Relaxed structures: P63/mmc Ti2AlN(0001) on Fm-3m CoSi2(110)

10 cells of Ti2AlN(0001) on 4 of CoSi2(110), with [1-100] along [001]; the film is strained by +3.0% and +0.9% in the plane and −0.9% along its normal. The learned potential PET-MAD placed the film on the substrate, for up to three pairs of terminations. DFT then relaxed up to 6 Å on each side of the interface, with the rest of the substrate held and the rest of the film rigid, and the same atoms of each slab alone.

The interface (20 Al, 28 Co, 20 N, 56 Si and 40 Ti atoms), relaxed in r2SCAN+rVV10:
164
Lattice="0 5.3079 0 -15.0131 0 0 0 0 38.4" pbc="T T F"
Co -11.264 0.003 6.957
Co -7.511 0.003 6.957
Co -3.758 0.003 6.957
Co -0.004 0.003 6.957
Si -13.139 1.279 7.026
Si -9.386 1.279 7.026
Si -5.633 1.279 7.026
Si -1.879 1.279 7.026
Si -13.14 4.032 7.021
Si -9.386 4.032 7.021
Si -5.633 4.032 7.021
Si -1.88 4.032 7.021
Si -11.26 1.322 8.8
Si -7.506 1.322 8.8
Si -3.753 1.322 8.8
Si 0 1.322 8.8
Co -13.137 2.656 8.826
Co -9.384 2.656 8.826
Co -5.631 2.656 8.826
Co -1.877 2.656 8.826
Si -11.26 3.993 8.8
Si -7.507 3.993 8.8
Si -3.753 3.993 8.8
Si 0 3.993 8.8
Co -11.262 0.001 10.668
Co -7.508 0.001 10.668
Co -3.755 0.001 10.668
Co -0.002 0.001 10.668
Si -13.137 1.327 10.7
Si -9.384 1.327 10.7
Si -5.63 1.327 10.7
Si -1.877 1.327 10.7
Si -13.137 3.986 10.702
Si -9.383 3.986 10.702
Si -5.63 3.986 10.702
Si -1.877 3.986 10.702
Si -11.26 1.327 12.551
Si -7.506 1.327 12.551
Si -3.753 1.327 12.551
Si 0 1.327 12.551
Co -13.136 2.654 12.551
Co -9.383 2.654 12.551
Co -5.63 2.654 12.551
Co -1.877 2.654 12.551
Si -11.26 3.981 12.551
Si -7.506 3.981 12.551
Si -3.753 3.981 12.551
Si 0 3.981 12.551
Co -11.252 0.005 14.408
Co -0.006 0.005 14.408
Si -13.135 1.323 14.402
Si -9.368 1.324 14.42
Si -1.889 1.324 14.42
Si -13.135 3.998 14.395
Si -9.375 3.984 14.419
Si -1.882 3.984 14.419
Co -7.485 5.303 14.446
Co -3.772 5.303 14.446
Si -5.629 1.341 14.465
Si -5.629 3.952 14.472
Co -13.134 2.674 16.247
Si -14.987 1.304 16.278
Si -11.282 1.304 16.277
Si -7.524 1.315 16.333
Si -3.732 1.315 16.333
Co -9.422 2.656 16.281
Co -1.834 2.656 16.282
Si -14.989 4.025 16.285
Si -11.28 4.026 16.285
Si -7.516 3.963 16.322
Si -3.74 3.963 16.322
Co -5.628 2.633 16.402
Si -13.134 1.404 18.073
Si -9.478 1.361 18.112
Si -1.777 1.361 18.113
Si -13.134 3.918 18.113
Si -9.532 3.909 18.153
Si -1.722 3.908 18.153
Co -7.699 5.272 18.201
Co -3.556 5.27 18.2
Co -14.913 0.025 18.255
Co -11.354 0.025 18.255
Si -5.627 1.26 18.285
Si -5.628 3.974 18.271
Ti -14.648 2.688 20.179
Ti -11.615 2.688 20.178
Ti -13.132 0.017 20.294
Ti -10.053 0.004 20.317
Ti -1.197 0.004 20.317
Ti -8.601 2.664 20.324
Ti -2.649 2.664 20.325
Ti -7.044 5.302 20.393
Ti -4.206 5.302 20.393
Ti -5.625 2.647 20.5
N -13.132 1.8 21.379
N -10.116 1.788 21.422
N -1.134 1.788 21.423
N -14.65 4.434 21.427
N -11.613 4.434 21.426
N -7.127 1.759 21.52
N -4.123 1.759 21.521
N -8.6 4.427 21.504
N -2.65 4.427 21.505
N -5.625 4.415 21.61
Ti -13.131 3.534 22.544
Ti -14.634 0.907 22.556
Ti -11.629 0.907 22.556
Ti -8.637 0.891 22.628
Ti -2.613 0.891 22.628
Ti -10.14 3.531 22.593
Ti -1.11 3.531 22.594
Ti -5.625 0.879 22.69
Ti -7.148 3.533 22.666
Ti -4.102 3.533 22.666
Al -14.632 2.641 24.832
Al -11.63 2.641 24.832
Al -8.627 2.641 24.832
Al -5.625 2.641 24.832
Al -2.622 2.641 24.832
Al -13.131 5.295 24.832
Al -10.129 5.295 24.832
Al -7.126 5.295 24.832
Al -4.123 5.295 24.832
Al -1.121 5.295 24.832
Ti -14.634 0.878 27.023
Ti -11.631 0.878 27.023
Ti -8.629 0.878 27.023
Ti -5.626 0.878 27.023
Ti -2.623 0.878 27.023
Ti -13.133 3.532 27.023
Ti -10.13 3.532 27.023
Ti -7.127 3.532 27.023
Ti -4.125 3.532 27.023
Ti -1.122 3.532 27.023
N -13.133 1.765 28.156
N -10.13 1.765 28.156
N -7.128 1.765 28.156
N -4.125 1.765 28.156
N -1.123 1.765 28.156
N -14.634 4.419 28.156
N -11.632 4.419 28.156
N -8.629 4.419 28.156
N -5.627 4.419 28.156
N -2.624 4.419 28.156
Ti -14.633 2.649 29.311
Ti -11.631 2.649 29.311
Ti -8.628 2.649 29.311
Ti -5.626 2.649 29.311
Ti -2.623 2.649 29.311
Ti -13.132 5.303 29.311
Ti -10.13 5.303 29.311
Ti -7.127 5.303 29.311
Ti -4.124 5.303 29.311
Ti -1.122 5.303 29.311
Al -14.631 0.892 31.523
Al -11.628 0.892 31.523
Al -8.626 0.892 31.523
Al -5.623 0.892 31.523
Al -2.62 0.892 31.523
Al -13.13 3.546 31.523
Al -10.127 3.546 31.523
Al -7.124 3.546 31.523
Al -4.122 3.546 31.523
Al -1.119 3.546 31.523

The strained slab of P63/mmc Ti2AlN(0001) alone (20 Al, 20 N and 40 Ti atoms), relaxed in r2SCAN+rVV10:
80
Lattice="0 5.3079 0 -15.0131 0 0 0 0 25.6" pbc="T T F"
Ti -13.129 0.004 7.207
Ti -10.126 0.004 7.207
Ti -7.123 0.004 7.207
Ti -4.121 0.004 7.207
Ti -1.118 0.004 7.207
Ti -14.63 2.658 7.207
Ti -11.627 2.658 7.207
Ti -8.625 2.658 7.207
Ti -5.622 2.658 7.207
Ti -2.619 2.658 7.207
N -13.129 1.773 8.308
N -10.126 1.773 8.309
N -7.123 1.773 8.308
N -4.121 1.773 8.309
N -1.118 1.773 8.308
N -14.63 4.427 8.309
N -11.627 4.427 8.308
N -8.625 4.427 8.308
N -5.622 4.427 8.309
N -2.619 4.427 8.309
Ti -14.63 0.89 9.457
Ti -11.627 0.89 9.457
Ti -8.625 0.89 9.457
Ti -5.622 0.89 9.458
Ti -2.619 0.89 9.457
Ti -13.129 3.544 9.457
Ti -10.126 3.544 9.457
Ti -7.123 3.544 9.457
Ti -4.121 3.544 9.457
Ti -1.118 3.544 9.457
Al -14.629 2.646 11.683
Al -11.627 2.646 11.683
Al -8.624 2.646 11.683
Al -5.621 2.646 11.683
Al -2.619 2.646 11.683
Al -13.128 5.3 11.683
Al -10.125 5.3 11.683
Al -7.123 5.3 11.683
Al -4.12 5.3 11.683
Al -1.117 5.3 11.683
Ti -14.631 0.883 13.873
Ti -11.628 0.883 13.873
Ti -8.626 0.883 13.873
Ti -5.623 0.883 13.873
Ti -2.62 0.883 13.873
Ti -13.13 3.537 13.873
Ti -10.127 3.537 13.873
Ti -7.124 3.537 13.873
Ti -4.122 3.537 13.873
Ti -1.119 3.537 13.873
N -13.13 1.77 15.007
N -10.127 1.77 15.007
N -7.125 1.77 15.007
N -4.122 1.77 15.007
N -1.119 1.77 15.007
N -14.631 4.424 15.007
N -11.629 4.424 15.007
N -8.626 4.424 15.007
N -5.623 4.424 15.007
N -2.621 4.424 15.007
Ti -13.129 0 16.161
Ti -10.127 0 16.161
Ti -7.124 0 16.161
Ti -4.121 0 16.161
Ti -1.119 0 16.161
Ti -14.63 2.654 16.161
Ti -11.628 2.654 16.161
Ti -8.625 2.654 16.161
Ti -5.623 2.654 16.161
Ti -2.62 2.654 16.161
Al -14.628 0.897 18.373
Al -11.625 0.897 18.373
Al -8.623 0.897 18.373
Al -5.62 0.897 18.373
Al -2.617 0.897 18.373
Al -13.127 3.551 18.373
Al -10.124 3.551 18.373
Al -7.121 3.551 18.373
Al -4.119 3.551 18.373
Al -1.116 3.551 18.373
